Relaxed point defects in CdTiO3 (Pna21)

Each is one defect in a periodic cell, named by the atoms that it adds and removes. Nearby atoms may have rearranged, and its site needn't be the most stable one. Unless it was free, the lattice is the bulk crystal's, which may come from another functional.

O in place of one Cd atom (Cd15O49Ti16, charge -4), loosely relaxed in r2SCAN:
80
Lattice="0 -10.6047 0 5.4278 -5.3024 7.6695 -5.4278 -5.3024 7.6695" pbc="T T T"
Ti -0.021 -7.857 0.064
Ti -0.002 -2.685 0.13
Cd 0.152 -10.625 1.934
O -0.104 -8.403 1.931
O -0.217 -3.054 1.941
O 1.608 -12.234 3.497
O -1.085 -11.669 3.506
O -1.131 -6.39 3.543
O 1.736 -7.121 3.745
Ti -0.014 -2.646 3.816
Ti -2.738 -10.617 3.942
Ti 2.625 -10.588 3.94
Ti -0.042 -7.848 3.863
Ti -2.712 -5.313 3.859
O 1.043 -9.641 4.246
O -1.611 -8.984 4.175
O 1.143 -4.183 4.276
O -1.619 -3.74 4.252
Cd 2.452 -13.378 5.772
Cd -2.918 -13.233 5.773
O 0.105 -12.77 5.78
O 2.845 -11.143 5.771
O -2.572 -11.014 5.761
Cd -2.956 -8.084 5.807
Cd 2.515 -7.936 5.78
O 0.092 -7.463 5.78
O -2.582 -5.837 5.761
O 2.853 -5.708 5.785
Cd -0.223 -5.229 5.781
Cd -0.337 -10.535 5.856
O -4.373 -14.928 7.283
O 1.092 -14.828 7.327
O -1.611 -14.395 7.295
O 1.125 -9.568 7.314
O -4.278 -9.491 7.284
O 3.828 -9.052 7.282
O -1.577 -9.009 7.327
O 3.833 -14.311 7.359
Ti -2.797 -15.867 7.642
Ti 2.703 -5.306 7.619
Ti -0.043 -13.208 7.727
Ti 2.724 -10.604 7.723
Ti -0.042 -7.963 7.697
O -3.685 -12.43 7.815
O 4.304 -11.705 7.977
O -3.83 -6.929 8.041
O 1.653 -6.905 7.962
O 4.337 -6.377 8.023
O 1.585 -12.199 8.08
O -1.165 -11.729 8.075
Ti -2.934 -10.595 8.105
O -1.1 -6.368 8.08
Cd 0.261 -15.964 9.616
O -2.941 -15.466 9.596
O 2.551 -15.455 9.603
O -0.203 -13.771 9.598
Cd -2.569 -13.266 9.627
Cd 2.927 -13.256 9.608
O -4.028 -10.834 9.626
Cd 0.174 -10.599 9.63
O 2.548 -10.13 9.594
O -2.014 -9.826 9.637
O 0.079 -8.309 9.598
Cd 2.855 -7.893 9.605
Cd -2.403 -7.691 9.598
O -1.106 -16.989 11.115
O 1.593 -12.199 11.117
O 1.674 -17.497 11.218
O -1.167 -11.746 11.157
Ti -2.952 -10.596 11.16
Ti -0.043 -13.201 11.545
Ti -0.06 -18.553 11.574
O 1.086 -14.85 11.867
O -1.618 -14.396 11.909
O 1.107 -9.578 11.869
O -1.559 -8.991 11.934
O 0.144 -18.044 13.415
Cd -0.227 -15.828 13.446
O 0.132 -12.782 13.408
Cd -0.316 -10.546 13.384

O in place of one Cd atom (Cd15O49Ti16, charge +1, atomic moments summing to 0.9 μB), loosely relaxed in r2SCAN:
80
Lattice="0 -10.6047 0 5.4278 -5.3024 7.6695 -5.4278 -5.3024 7.6695" pbc="T T T"
Ti -0.001 -7.87 0.08
Cd 0.183 -10.663 1.947
O -0.111 -8.385 1.922
O -0.115 -5.23 2.227
O -0.242 -3.901 2.169
O -0.867 -5.911 3.208
O 1.511 -12.24 3.409
O -1.138 -11.78 3.439
O 1.691 -6.947 3.565
Ti -2.711 -10.584 3.893
Ti 2.753 -10.614 3.893
Ti 0.149 -8.026 3.855
Ti 2.661 -5.28 3.885
Ti 0.015 -13.231 4.067
O -1.621 -8.934 4.081
O 1.053 -9.587 4.187
O -1.683 -3.649 4.328
O 1.156 -4.212 4.392
O 2.813 -11.113 5.707
O -2.505 -11.032 5.734
O 0.085 -7.464 5.681
O -2.519 -5.805 5.693
O 0.158 -12.729 5.816
Cd -0.258 -10.503 5.849
Cd -2.849 -8.013 5.751
Cd 2.514 -8 5.799
O 2.923 -5.809 5.799
Cd 2.571 -13.33 5.863
Cd -2.94 -13.235 5.885
Cd -0.224 -5.256 5.88
O -4.28 -14.849 7.259
O 1.171 -14.817 7.346
O -1.55 -14.351 7.346
O -4.264 -9.51 7.284
O 1.154 -9.497 7.256
O 3.893 -9.084 7.28
O -1.578 -9.046 7.333
O 3.911 -14.423 7.355
Ti -2.776 -15.904 7.731
Ti 2.712 -15.912 7.706
Ti 2.687 -10.598 7.747
Ti -0.026 -7.944 7.715
Ti -0.03 -13.251 7.756
Ti -2.786 -10.567 7.809
O 4.251 -11.75 7.916
O -3.759 -12.227 7.96
O 1.593 -6.895 7.997
O -1.099 -6.366 8.007
O 1.606 -12.179 8.069
O -1.097 -11.699 8.069
O -3.833 -6.925 8.058
O 4.319 -6.568 8.199
Cd 0.238 -15.987 9.582
O 2.569 -15.472 9.59
O -2.909 -15.427 9.572
O -0.123 -13.768 9.626
Cd 2.944 -13.254 9.59
Cd -2.498 -13.195 9.613
Cd 0.162 -10.616 9.612
O -2.783 -10.141 9.635
O 2.506 -10.068 9.581
O -0.151 -8.407 9.579
Cd -2.497 -7.904 9.613
Cd 2.898 -7.851 9.628
O 1.554 -17.451 11.149
O -1.161 -16.991 11.088
O 1.687 -12.186 11.141
O -1.065 -11.693 11.174
Ti -0.024 -18.494 11.545
Ti 0.052 -13.212 11.453
Ti 2.622 -10.458 11.587
O 1.058 -9.539 11.842
O 1.112 -14.828 11.913
O -1.625 -14.354 11.87
O -1.603 -9.022 11.887
O 0.138 -18.07 13.401
O 0.162 -12.717 13.416
Cd -0.262 -10.476 13.431
Cd -0.226 -15.848 13.462
Ti 0.019 -13.258 15.152

O in place of one Cd atom (Cd15O49Ti16, charge -1, atomic moments summing to 0.9 μB), loosely relaxed in r2SCAN:
80
Lattice="0 -10.6047 0 5.4278 -5.3024 7.6695 -5.4278 -5.3024 7.6695" pbc="T T T"
Ti -0.024 -7.863 0.117
Ti 0.028 -2.723 0.121
Cd 0.234 -10.707 1.917
O -0.122 -8.471 1.921
O -0.149 -3.01 1.937
O -0.697 -5.435 2.776
O -1.173 -6.506 3.417
O 1.625 -12.226 3.474
O -1.095 -11.631 3.514
O 1.628 -6.963 3.531
Ti 2.656 -5.301 3.825
Ti -2.69 -5.135 3.837
Ti 0.067 -13.262 3.863
Ti -2.673 -10.598 3.905
Ti 0.157 -8.105 3.884
O 1.076 -9.657 4.196
O -1.64 -8.964 4.171
O -1.705 -3.58 4.231
O 1.071 -4.247 4.282
O 2.902 -11.104 5.736
O 0.161 -7.496 5.706
O -2.474 -5.749 5.681
Cd 2.517 -13.327 5.805
O 0.176 -12.776 5.759
O -2.574 -11.05 5.751
Cd -0.264 -10.582 5.843
Cd -2.898 -7.967 5.793
Cd 2.557 -7.975 5.816
O 2.849 -5.762 5.755
Cd -2.94 -13.259 5.868
Cd -0.166 -5.277 5.893
O 1.155 -9.522 7.23
O -4.271 -14.852 7.264
O 1.159 -14.81 7.343
O -1.557 -14.333 7.324
O 3.87 -14.339 7.323
O -4.263 -9.508 7.267
O 3.877 -9.051 7.313
O -1.574 -9.027 7.319
Ti -2.741 -15.866 7.69
Ti 2.756 -15.911 7.689
Ti 0.002 -13.246 7.714
Ti 2.711 -10.585 7.724
Ti -0.003 -7.976 7.713
Ti -2.785 -10.59 7.796
O -3.748 -12.242 7.991
O 1.629 -12.183 8.036
O -1.084 -11.655 8.021
O 4.295 -11.715 7.99
O -3.763 -6.909 8.001
O 1.644 -6.909 8.004
O -1.044 -6.357 8.002
O 4.361 -6.365 7.994
O 2.437 -10.074 9.549
Cd 0.253 -15.942 9.602
O 2.578 -15.478 9.582
O -2.869 -15.445 9.569
O -0.143 -13.719 9.586
Cd 2.877 -13.282 9.596
Cd -2.455 -13.206 9.628
Cd 0.17 -10.661 9.632
O -2.803 -10.119 9.606
O -0.135 -8.432 9.577
Cd -2.454 -7.886 9.594
Cd 2.951 -7.859 9.617
O 1.589 -17.491 11.148
O -1.107 -16.993 11.097
O 1.6 -12.162 11.115
O -1.155 -11.691 11.155
Ti 0.02 -18.549 11.565
Ti -2.624 -15.925 11.561
Ti 0.076 -13.202 11.566
O 1.077 -14.846 11.844
O -1.645 -14.334 11.869
O 1.079 -9.577 11.863
O -1.626 -9.019 11.865
O 0.152 -18.07 13.408
O 0.169 -12.771 13.408
Cd -0.191 -15.835 13.457
Cd -0.251 -10.547 13.465

O in place of one Cd atom (Cd15O49Ti16, charge -3, atomic moments summing to 0.9 μB), loosely relaxed in r2SCAN:
80
Lattice="0 -10.6047 0 5.4278 -5.3024 7.6695 -5.4278 -5.3024 7.6695" pbc="T T T"
Ti -0.032 -7.859 0.054
Ti 0.002 -2.694 0.123
Cd 0.138 -10.619 1.95
O -0.1 -8.398 1.934
O -0.176 -3.059 1.942
O 1.6 -12.223 3.534
O -1.096 -11.682 3.521
O -1.135 -6.402 3.527
Ti 2.558 -5.31 3.649
O 1.715 -7.093 3.772
Ti 0.007 -2.663 3.811
Ti -2.741 -10.622 3.929
Ti -0.051 -7.846 3.864
Ti -2.71 -5.302 3.867
Ti 2.632 -10.573 3.954
O 1.053 -9.627 4.235
O -1.612 -9.003 4.195
O -1.609 -3.742 4.235
O 1.151 -4.204 4.298
Cd -2.941 -13.259 5.748
Cd 2.47 -13.356 5.788
O 0.109 -12.779 5.795
O 2.86 -11.126 5.77
O -2.584 -11.036 5.781
Cd -0.31 -10.546 5.816
Cd -2.952 -8.056 5.801
Cd 2.499 -7.965 5.799
O 0.079 -7.471 5.793
O -2.568 -5.82 5.754
O 2.855 -5.733 5.79
Cd -0.225 -5.238 5.798
O -4.366 -14.91 7.274
O 1.094 -14.835 7.347
O -1.615 -14.371 7.296
O 1.139 -9.555 7.294
O -4.271 -9.506 7.269
O -1.565 -9.058 7.295
O 3.84 -9.048 7.293
O 3.824 -14.322 7.365
Ti -2.805 -15.85 7.643
Ti 2.7 -5.321 7.643
Ti -0.034 -13.223 7.712
Ti 2.725 -10.598 7.741
Ti -0.046 -7.977 7.692
O -3.704 -12.412 7.796
Ti -2.851 -10.608 7.926
O 4.307 -11.7 7.983
O -3.834 -6.918 7.983
O 1.633 -6.905 8.005
O 4.335 -6.384 8.039
O 1.589 -12.195 8.072
O -1.153 -11.69 8.091
O -1.098 -6.375 8.066
Cd 0.246 -15.954 9.61
O -2.947 -15.475 9.585
O 2.559 -15.453 9.616
O -0.214 -13.754 9.595
Cd -2.578 -13.255 9.634
Cd 2.928 -13.245 9.605
O -3.829 -10.874 9.622
Cd 0.175 -10.62 9.627
O 2.545 -10.126 9.594
O -2.273 -9.705 9.626
O 0.002 -8.389 9.602
Cd 2.878 -7.896 9.617
Cd -2.428 -7.582 9.59
O -1.105 -16.995 11.12
O 1.587 -12.199 11.116
O -1.165 -11.7 11.131
O 1.654 -17.504 11.211
Ti -0.027 -13.21 11.546
Ti -0.067 -18.566 11.56
O 1.078 -14.85 11.86
O -1.631 -14.368 11.886
O 1.119 -9.572 11.882
O -1.558 -9.048 11.949
O 0.109 -18.062 13.406
Cd -0.227 -15.838 13.445
O 0.117 -12.785 13.393
Cd -0.298 -10.556 13.414

O in place of one Ti atom (Cd16O49Ti15, charge -2), loosely relaxed in r2SCAN:
80
Lattice="0 -10.6047 0 5.4278 -5.3024 7.6695 -5.4278 -5.3024 7.6695" pbc="T T T"
Ti -0.005 -7.849 0.095
Cd 0.273 -10.736 1.872
O -0.078 -8.507 1.91
O -0.191 -3.143 1.935
Cd 0.226 -5.336 2.006
O -1.144 -6.449 3.373
O -1.114 -11.655 3.471
O 1.58 -6.913 3.494
O 1.6 -12.329 3.622
Ti 0.035 -13.308 3.914
Ti -2.654 -10.565 3.875
Ti 0.024 -7.947 3.918
Ti -2.708 -5.331 3.869
Ti 2.731 -5.295 3.899
Ti 2.661 -10.6 3.957
O -1.677 -3.717 4.089
O -1.688 -8.969 4.193
O 1.001 -4.341 4.246
O 1.027 -9.547 4.384
Cd -2.997 -13.185 5.528
O -2.555 -5.87 5.553
O -2.572 -11.013 5.747
O 2.889 -5.78 5.744
Cd 2.501 -13.377 5.824
O 0.072 -12.832 5.787
Cd 2.477 -7.987 5.815
O 0.122 -7.451 5.755
O 2.842 -11.202 5.871
Cd -0.26 -10.592 5.86
Cd -2.913 -7.951 5.917
Cd -0.389 -5.266 5.955
O -1.676 -14.197 6.969
O -4.002 -14.628 7.159
O 1.155 -14.827 7.3
O 4.001 -14.401 7.269
O -4.332 -9.59 7.274
O 1.108 -9.569 7.33
O 3.825 -9.074 7.288
O -1.584 -9.018 7.347
Ti 2.693 -10.516 7.683
Ti 2.732 -5.335 7.71
O -2.706 -14.839 7.789
Ti 0.068 -13.205 7.758
Ti -2.717 -10.569 7.791
Ti -5.348 -7.972 7.761
Ti -0.022 -7.909 7.752
O -1.082 -11.629 8.028
O -3.863 -7.031 8.045
O 1.74 -6.951 7.993
O 4.376 -6.356 7.982
O 1.605 -12.262 8.09
O -3.804 -12.139 8.13
O 4.336 -11.7 8.105
O -0.892 -6.382 8.105
O -0.344 -13.797 9.516
O 2.521 -10.156 9.549
O 2.579 -15.428 9.555
Cd 2.99 -13.201 9.643
Cd 0.21 -10.651 9.649
O -2.879 -10.032 9.611
O -0.146 -8.446 9.626
Cd -2.437 -7.662 9.561
Cd 0.217 -15.949 9.703
Cd -2.59 -13.331 9.681
Cd 2.941 -7.942 9.651
O -3.054 -15.536 9.916
O 1.493 -12.213 11.036
O 1.585 -17.499 11.145
O -1.193 -11.719 11.114
O -1.14 -17.015 11.212
Ti -0.033 -18.563 11.55
Ti 0.002 -13.246 11.564
O 1.044 -14.872 11.762
O 1.024 -9.58 11.869
O -1.651 -9.035 11.889
O -1.632 -14.362 11.975
O 0.139 -18.057 13.443
Cd -0.248 -15.838 13.409
O 0.164 -12.795 13.383
Cd -0.102 -10.58 13.545

O in place of one Ti atom (Cd16O49Ti15, charge -4), loosely relaxed in r2SCAN:
80
Lattice="0 -10.6047 0 5.4278 -5.3024 7.6695 -5.4278 -5.3024 7.6695" pbc="T T T"
Ti -0.004 -8.016 0.011
Ti 0.058 -2.601 0.082
Cd 0.214 -5.354 1.912
Cd 0.339 -10.763 1.991
O -0.283 -8.448 2.022
O -0.191 -3.152 1.959
O 1.629 -6.936 3.393
O 1.599 -12.245 3.498
O -1.112 -11.65 3.477
O -1.075 -6.35 3.457
Ti 0 -7.881 3.842
Ti -2.66 -10.568 3.895
Ti 2.668 -10.594 3.892
Ti -2.723 -5.327 3.9
Ti 2.703 -5.32 3.864
Ti 0.037 -2.724 3.904
O 1.067 -9.577 4.245
O 1.033 -4.313 4.249
O -1.641 -3.672 4.18
O -1.686 -8.98 4.267
O -2.528 -5.823 5.6
O 0.208 -12.745 5.74
O 0.183 -7.475 5.74
O 2.835 -5.825 5.745
Cd -2.848 -13.265 5.753
Cd 2.519 -13.326 5.81
O -2.537 -11.069 5.766
O 2.912 -11.147 5.816
Cd -0.227 -10.529 5.815
Cd 2.474 -8.045 5.833
Cd -2.897 -7.906 5.949
Cd -0.422 -5.263 6.049
O -4.291 -14.7 6.712
O 1.171 -14.845 7.32
O 3.881 -14.369 7.31
O -1.494 -14.149 7.272
O -4.287 -9.565 7.298
O 1.171 -9.573 7.288
O 3.872 -9.071 7.324
O -1.556 -9.039 7.321
Ti 2.692 -15.944 7.738
Ti -0.021 -13.227 7.702
Ti 2.753 -10.609 7.696
Ti -2.729 -10.573 7.753
Ti 0.023 -7.96 7.751
O -3.793 -12.146 8.02
O 1.748 -6.972 8.024
O 4.376 -6.34 8.004
O -4.196 -14.745 8.123
O 1.672 -12.214 8.051
O 4.378 -11.711 8.068
O -1.048 -11.602 8.066
O -3.846 -7.045 8.119
O -0.881 -6.434 8.069
Cd -2.524 -13.352 9.438
O 2.533 -15.462 9.59
O -0.167 -13.706 9.615
Cd 2.928 -13.212 9.609
Cd 0.283 -10.688 9.642
O -2.878 -10.062 9.609
O 2.595 -10.147 9.567
O -0.111 -8.487 9.602
Cd -2.38 -7.732 9.564
Cd 0.092 -15.9 9.667
Cd 2.955 -7.945 9.667
O -2.632 -15.468 9.854
O 1.577 -12.204 11.105
O 1.628 -17.527 11.186
O -1.11 -17.076 11.174
O -1.131 -11.69 11.166
Ti 0.045 -18.525 11.579
Ti -0.003 -13.293 11.551
O 1.064 -14.9 11.805
O 1.063 -9.582 11.807
O -1.643 -9.068 11.906
O -1.571 -14.333 12.022
Cd -0.312 -10.66 13.324
O 0.102 -17.99 13.402
O 0.218 -12.813 13.418
Cd -0.241 -15.806 13.473

O in place of one Ti atom (Cd16O49Ti15, charge -1, atomic moments summing to 0.9 μB), loosely relaxed in r2SCAN:
80
Lattice="0 -10.6047 0 5.4278 -5.3024 7.6695 -5.4278 -5.3024 7.6695" pbc="T T T"
Ti -0.051 -7.824 0.089
Cd 0.342 -10.718 1.889
O -0.105 -8.505 1.903
Cd 0.222 -5.304 1.989
O -0.214 -3.124 1.955
O -1.115 -6.429 3.36
O -1.115 -11.638 3.475
O 1.587 -6.904 3.495
O 1.578 -12.248 3.58
Ti 0.006 -13.263 3.901
Ti 2.671 -10.552 3.911
Ti -2.66 -10.543 3.868
Ti 0.024 -7.935 3.887
Ti -2.708 -5.312 3.875
Ti 2.702 -5.285 3.888
O -1.676 -3.69 4.15
O -1.687 -8.958 4.194
O 1.022 -4.29 4.234
O 1.032 -9.56 4.335
O -2.447 -5.896 5.54
Cd -2.995 -13.162 5.575
O 2.852 -5.767 5.75
Cd 2.506 -13.341 5.787
O 0.037 -12.849 5.817
O -2.561 -11.007 5.753
Cd -0.249 -10.591 5.842
Cd 2.481 -7.979 5.806
O 0.145 -7.481 5.75
O 2.864 -11.164 5.851
Cd -2.902 -7.952 5.935
Cd -0.312 -5.272 5.902
O -1.926 -14.317 7.179
O -4.117 -14.874 7.251
O 1.107 -14.841 7.308
O 3.961 -14.378 7.263
O -4.341 -9.6 7.305
O 1.101 -9.593 7.334
O 3.825 -9.043 7.303
O -1.577 -9.047 7.363
O -2.842 -15.285 7.539
Ti 2.737 -15.937 7.729
Ti 2.696 -10.481 7.673
Ti -0.017 -7.899 7.736
Ti 0.141 -13.195 7.783
Ti -2.729 -10.576 7.75
Ti -5.354 -7.935 7.765
O -1.098 -11.694 8.044
O 1.732 -6.944 7.994
O 4.378 -6.333 8
O 1.654 -12.268 8.083
O -3.794 -12.206 8.063
O 4.344 -11.685 8.102
O -3.848 -7.043 8.111
O -0.908 -6.401 8.091
O 2.558 -15.421 9.562
O -0.263 -13.769 9.556
Cd -2.504 -13.201 9.643
Cd 0.208 -10.652 9.646
O -2.889 -10.084 9.603
O 2.541 -10.149 9.557
O -0.12 -8.45 9.633
Cd -2.428 -7.744 9.595
Cd 0.184 -15.937 9.69
Cd 2.989 -13.195 9.68
Cd 2.926 -7.932 9.656
O -2.929 -15.358 9.855
O 1.509 -12.184 11.06
O -1.175 -11.702 11.145
O 1.586 -17.487 11.154
O -1.144 -17.019 11.199
Ti -0.013 -18.541 11.531
Ti 0.022 -13.244 11.583
O 1.06 -14.863 11.792
O 1.061 -9.568 11.912
O -1.646 -9.029 11.87
O -1.605 -14.346 12.003
Cd -0.245 -15.839 13.411
O 0.199 -12.775 13.413
Cd -0.244 -10.57 13.439
O 0.156 -18.077 13.454

O in place of one Ti atom (Cd16O49Ti15, charge -3, atomic moments summing to 0.9 μB), loosely relaxed in r2SCAN:
80
Lattice="0 -10.6047 0 5.4278 -5.3024 7.6695 -5.4278 -5.3024 7.6695" pbc="T T T"
Ti 0.044 -2.606 0.063
Cd 0.369 -10.764 1.944
O -0.19 -8.481 1.954
Cd 0.225 -5.286 1.957
O -0.205 -3.115 1.957
O 1.626 -6.932 3.406
O -1.092 -6.409 3.366
O 1.622 -12.258 3.535
O -1.096 -11.637 3.475
Ti 0.029 -13.281 3.905
Ti -2.661 -10.573 3.906
Ti 2.671 -10.564 3.914
Ti 0.01 -7.876 3.872
Ti -2.705 -5.3 3.867
Ti 2.68 -5.305 3.858
O -1.668 -8.981 4.236
O 1.015 -4.311 4.234
O -1.649 -3.674 4.187
O 1.071 -9.566 4.276
O -2.413 -5.893 5.542
O 0.191 -12.738 5.75
O 0.178 -7.455 5.734
O 2.804 -5.797 5.743
Cd -2.867 -13.271 5.789
Cd 2.489 -13.335 5.802
O 2.932 -11.161 5.84
O -2.544 -11.061 5.769
Cd -0.251 -10.523 5.817
Cd 2.496 -8.013 5.827
Cd -2.935 -7.932 5.926
Cd -0.388 -5.22 6.054
O -3.945 -4.586 6.634
O 1.184 -14.813 7.328
O 3.912 -14.349 7.284
O -1.502 -14.139 7.296
O -4.316 -9.588 7.28
O 1.139 -9.558 7.294
O 3.85 -9.066 7.323
O -1.567 -9.015 7.324
Ti 2.693 -15.935 7.742
Ti -0.028 -13.209 7.719
Ti 2.675 -10.557 7.682
Ti -0.009 -7.923 7.742
Ti 5.325 -13.169 7.775
Ti -2.737 -10.566 7.765
O -4.242 -14.794 7.887
O 1.733 -6.956 8.013
O 4.367 -6.33 7.99
O 1.674 -12.197 8.082
O -3.796 -12.142 8.072
O 4.37 -11.658 8.099
O -1.053 -11.582 8.059
O -3.848 -7.069 8.098
O -0.887 -6.407 8.107
Cd -2.536 -13.377 9.458
O 2.537 -15.46 9.59
O -0.191 -13.706 9.622
Cd 2.911 -13.226 9.65
O 2.591 -10.129 9.572
O -2.878 -10.037 9.609
O -0.114 -8.464 9.623
Cd -2.392 -7.705 9.577
Cd 0.13 -15.895 9.699
Cd 0.258 -10.681 9.653
Cd 2.959 -7.919 9.653
O -2.748 -15.506 9.831
O 1.558 -12.203 11.113
O 1.631 -17.532 11.197
O -1.151 -11.683 11.175
O -1.061 -17.041 11.264
Ti 0.05 -18.552 11.556
Ti -0.001 -13.259 11.555
O 1.072 -14.891 11.821
O 1.065 -9.62 11.804
O -1.639 -9.05 11.902
O -1.591 -14.341 11.994
Cd -0.376 -10.61 13.327
Cd -0.227 -15.875 13.438
O 0.176 -12.799 13.415
O 0.235 -18.163 13.495

O in place of one Ti atom (Cd16O49Ti15, charge +1, atomic moments summing to 0.9 μB), loosely relaxed in r2SCAN:
80
Lattice="0 -10.6047 0 5.4278 -5.3024 7.6695 -5.4278 -5.3024 7.6695" pbc="T T T"
Ti -0.052 -7.822 0.131
O -0.197 -8.415 1.917
O -0.243 -3.13 1.92
Cd 0.251 -5.307 2.007
Cd 0.009 -10.615 2.124
O 1.547 -12.152 3.338
O -1.153 -6.41 3.375
O 1.575 -6.877 3.477
O -1.205 -11.726 3.584
Ti 0.076 -13.246 3.928
Ti 0.024 -7.878 3.902
Ti -2.682 -5.314 3.87
Ti 2.701 -5.261 3.925
Ti 2.712 -10.673 4.024
Ti -2.727 -10.58 3.964
O 1.062 -9.581 4.119
O -1.672 -9 4.239
O 1.031 -4.277 4.242
O -1.646 -3.712 4.171
O -2.516 -5.831 5.601
O 0.282 -12.714 5.717
O 2.911 -11.159 5.737
Cd 2.494 -8.001 5.733
O 0.156 -7.468 5.734
Cd -2.926 -13.306 5.78
O -2.614 -11.065 5.802
Cd -0.249 -10.52 5.777
O 2.888 -5.788 5.764
Cd 2.532 -13.376 5.887
Cd -2.855 -7.956 5.894
Cd -0.405 -5.247 6.058
O -1.458 -14.127 7.159
O 1.191 -9.562 7.214
O 3.867 -9.094 7.195
O -4.169 -14.925 7.328
O 1.21 -14.85 7.331
O 3.991 -14.395 7.293
O -1.495 -9.083 7.328
O -4.262 -9.51 7.357
Ti 2.715 -15.927 7.729
Ti -0.008 -13.227 7.727
Ti 5.285 -8 7.722
Ti -2.664 -10.58 7.773
Ti 2.636 -10.583 7.755
Ti 0.047 -7.927 7.764
O -3.712 -7.342 7.918
O -3.196 -15.611 7.985
O 1.743 -12.233 8.018
O 4.408 -11.606 8.019
O 1.794 -6.977 8.01
O 4.498 -6.321 8.029
O -3.759 -12.212 8.065
O -1.019 -11.615 8.069
O -0.88 -6.423 8.097
O -3.182 -15.277 9.304
O 2.536 -10.103 9.547
O 2.606 -15.477 9.599
O -0.151 -13.726 9.575
O -2.848 -10.102 9.619
O -0.073 -8.471 9.621
Cd -2.377 -7.83 9.595
Cd 0.219 -15.922 9.672
Cd 2.905 -13.244 9.67
Cd -2.424 -13.126 9.654
Cd 0.206 -10.666 9.699
Cd 2.907 -7.891 9.75
O -1.18 -17.005 11.098
O 1.535 -12.182 11.114
O 1.536 -17.466 11.19
O -1.172 -11.69 11.165
Ti 0.016 -18.557 11.573
Ti 0.016 -13.23 11.577
O -1.715 -14.349 11.737
O 1.029 -14.873 11.856
O 1.06 -9.566 11.88
O -1.66 -8.997 11.889
O 0.101 -12.811 13.395
Cd -0.235 -10.583 13.431
O 0.2 -18.128 13.458
Cd -0.157 -15.884 13.485

Cd in place of one O atom (Cd17O47Ti16, charge +2), loosely relaxed in r2SCAN:
80
Lattice="0 -10.6047 0 5.4278 -5.3024 7.6695 -5.4278 -5.3024 7.6695" pbc="T T T"
Ti -0.037 -7.898 0.078
O -0.072 -8.44 1.927
O -0.131 -3.111 1.929
Cd 0.37 -10.646 1.954
Cd 0.187 -5.308 1.976
O -1.159 -6.403 3.425
O 1.608 -12.173 3.531
O -1.073 -11.672 3.46
O 1.539 -6.829 3.579
Ti -0.003 -13.231 3.904
Ti -2.61 -10.603 3.893
Ti -0.027 -7.887 3.896
Ti 2.714 -5.269 3.926
O -1.587 -9.017 4.2
O 1.095 -4.222 4.22
O -1.622 -3.728 4.224
Ti 2.609 -10.663 4.263
O 1.1 -9.566 4.295
O -2.532 -5.94 5.616
O -2.517 -11.056 5.75
Cd -2.968 -8.128 5.735
Cd 2.454 -13.439 5.814
Cd -2.928 -13.266 5.813
O 0.138 -12.783 5.779
Cd 2.493 -7.966 5.821
O 0.133 -7.465 5.775
O 2.88 -5.758 5.776
Cd -0.167 -5.243 5.813
O 2.873 -11.263 5.942
Cd -0.228 -10.552 5.873
O -4.283 -14.86 7.241
O -1.564 -14.425 7.232
O 1.186 -14.809 7.343
O 3.884 -14.336 7.305
O -4.284 -9.492 7.276
O 1.144 -9.517 7.334
O -1.575 -9.024 7.324
O 3.848 -9.045 7.341
Ti -2.865 -5.435 7.319
Ti 2.804 -15.878 7.722
Ti -0.027 -13.301 7.715
Ti -2.724 -10.529 7.688
Ti 5.37 -7.979 7.71
Ti -0.021 -7.9 7.738
Ti 2.64 -10.61 7.786
O -3.855 -12.141 7.903
O 1.643 -6.877 8.046
O 4.385 -6.353 8.039
O 1.553 -12.161 8.135
O -1.133 -11.704 8.059
O 4.319 -11.688 8.123
O -3.794 -6.88 8.071
O -1.111 -6.331 8.056
Cd 0.548 -16.109 9.645
O 2.703 -15.425 9.596
Cd -1.963 -15.263 9.608
O -0.176 -13.863 9.601
Cd 2.934 -13.202 9.639
Cd -2.615 -12.782 9.6
Cd 0.149 -10.636 9.63
O -2.898 -10.161 9.584
O 2.573 -10.073 9.615
O -0.156 -8.408 9.593
Cd 2.981 -7.858 9.613
Cd -2.503 -7.914 9.661
O -1.143 -16.951 11.138
O 1.528 -12.167 11.096
O -1.176 -11.73 11.144
O 1.636 -17.496 11.169
Ti 2.694 -10.54 11.452
Ti 0.006 -18.51 11.565
Ti 0.038 -13.249 11.561
O 1.147 -14.837 11.844
O 1.085 -9.543 11.864
O -1.622 -9.022 11.854
O -1.61 -14.44 12.038
O 0.12 -18.076 13.408
Cd -0.167 -15.853 13.438
O 0.151 -12.77 13.417
Cd -0.242 -10.545 13.4
